Relaxed structures: Fm-3m NaI(110) on Pnnm RuSb2(110)

2 cells of NaI(110) on 2 of RuSb2(110), with [001] along [001]; the film is strained by +0.3% and −0.7% in the plane and +0.3% along its normal. The learned potential PET-MAD placed the film on the substrate, for up to three pairs of terminations. DFT then relaxed up to 6 Å on each side of the interface, with the rest of the substrate held and the rest of the film rigid, and the same atoms of each slab alone.

The interface (16 I, 16 Na, 20 Ru and 40 Sb atoms), relaxed in r2SCAN+rVV10:
92
Lattice="6.4025 0 0 0 8.9645 0 0 0 53.76" pbc="T T F"
Sb 0.001 3.891 7.252
Sb 3.202 3.891 7.252
Sb 1.603 8.887 8.196
Sb 4.805 8.887 8.196
Ru 1.6 2.451 8.882
Ru 4.802 2.451 8.882
Ru 0 6.933 8.968
Ru 3.202 6.933 8.968
Sb 1.604 4.994 9.778
Sb 4.805 4.994 9.778
Sb 0.002 1.89 10.943
Sb 3.203 1.89 10.943
Sb 0 8.002 11.34
Sb 3.202 8.002 11.34
Sb 1.601 4.89 12.609
Sb 4.802 4.89 12.609
Ru 0 2.922 13.394
Ru 3.201 2.922 13.394
Ru 1.601 7.405 13.394
Ru 4.802 7.405 13.394
Sb 1.601 0.955 14.179
Sb 4.802 0.955 14.179
Sb 0 6.853 15.44
Sb 3.201 6.853 15.44
Sb 0 3.994 15.8
Sb 3.201 3.994 15.8
Sb 1.601 0.928 17.061
Sb 4.802 0.928 17.061
Ru 1.601 3.442 17.846
Ru 4.802 3.442 17.846
Ru 0 7.925 17.846
Ru 3.201 7.925 17.846
Sb 1.601 5.957 18.631
Sb 4.802 5.957 18.631
Sb 0 2.891 19.892
Sb 3.201 2.891 19.892
Sb 0 0.032 20.252
Sb 3.201 0.032 20.252
Sb 1.601 5.93 21.513
Sb 4.802 5.93 21.513
Ru 0 3.962 22.298
Ru 3.201 3.962 22.298
Ru 1.601 8.445 22.298
Ru 4.802 8.445 22.298
Sb 1.601 1.994 23.083
Sb 4.802 1.994 23.083
Sb 0.005 7.837 24.342
Sb 3.202 7.881 24.36
Sb 0.011 4.985 24.737
Sb 3.201 5.017 24.725
Sb 1.557 1.903 25.913
Sb 4.853 1.897 25.906
Ru 3.21 0.035 26.737
Ru 0.005 8.865 26.69
Ru 4.818 4.448 26.777
Ru 1.597 4.465 26.799
Sb 4.779 6.978 27.496
Sb 1.617 6.998 27.599
Sb 3.215 2.872 28.299
Sb 0.007 3.388 28.564
Na 2.789 0.479 30.615
Na 2.79 5.175 30.765
I 5.983 0.382 30.865
I 5.998 5.176 31.003
I 2.792 2.81 32.901
Na 5.996 2.704 32.968
I 2.812 7.317 33.016
Na 6.019 7.405 33.208
Na 2.808 0.622 35.273
Na 2.808 5.04 35.254
I 6.008 5.046 35.288
I 6.009 0.632 35.36
I 2.808 2.839 37.563
Na 6.009 2.839 37.563
I 2.808 7.322 37.563
Na 6.009 7.322 37.563
Na 2.808 0.598 39.826
I 6.009 0.598 39.826
Na 2.808 5.08 39.826
I 6.009 5.08 39.826
I 2.808 2.839 42.089
Na 6.009 2.839 42.089
I 2.808 7.322 42.089
Na 6.009 7.322 42.089
I 6.009 0.6 44.314
I 6.009 5.082 44.314
Na 2.812 0.598 44.444
Na 2.812 5.081 44.444
Na 6.008 2.842 46.385
Na 6.008 7.325 46.385
I 2.808 2.837 46.642
I 2.808 7.319 46.642

The strained slab of Fm-3m NaI(110) alone (16 I and 16 Na atoms), relaxed in r2SCAN+rVV10:
32
Lattice="6.4025 0 0 0 8.9645 0 0 0 30.24" pbc="T T F"
I 6.02 0.599 7.179
I 6.02 5.081 7.179
Na 2.816 0.606 7.457
Na 2.816 5.088 7.457
Na 6.02 2.841 9.37
Na 6.02 7.323 9.37
I 2.818 2.846 9.529
I 2.818 7.328 9.529
I 6.02 0.602 11.721
I 6.02 5.084 11.721
Na 2.819 0.603 11.773
Na 2.819 5.085 11.773
I 2.821 2.842 13.982
Na 6.022 2.842 13.982
I 2.821 7.325 13.982
Na 6.022 7.325 13.982
Na 2.821 0.601 16.245
I 6.022 0.601 16.245
Na 2.821 5.083 16.245
I 6.022 5.083 16.245
I 2.821 2.842 18.508
Na 6.022 2.842 18.508
I 2.821 7.325 18.508
Na 6.022 7.325 18.508
I 6.021 0.603 20.732
I 6.021 5.085 20.732
Na 2.824 0.602 20.862
Na 2.824 5.084 20.862
Na 6.021 2.846 22.804
Na 6.021 7.328 22.804
I 2.821 2.84 23.061
I 2.821 7.322 23.061
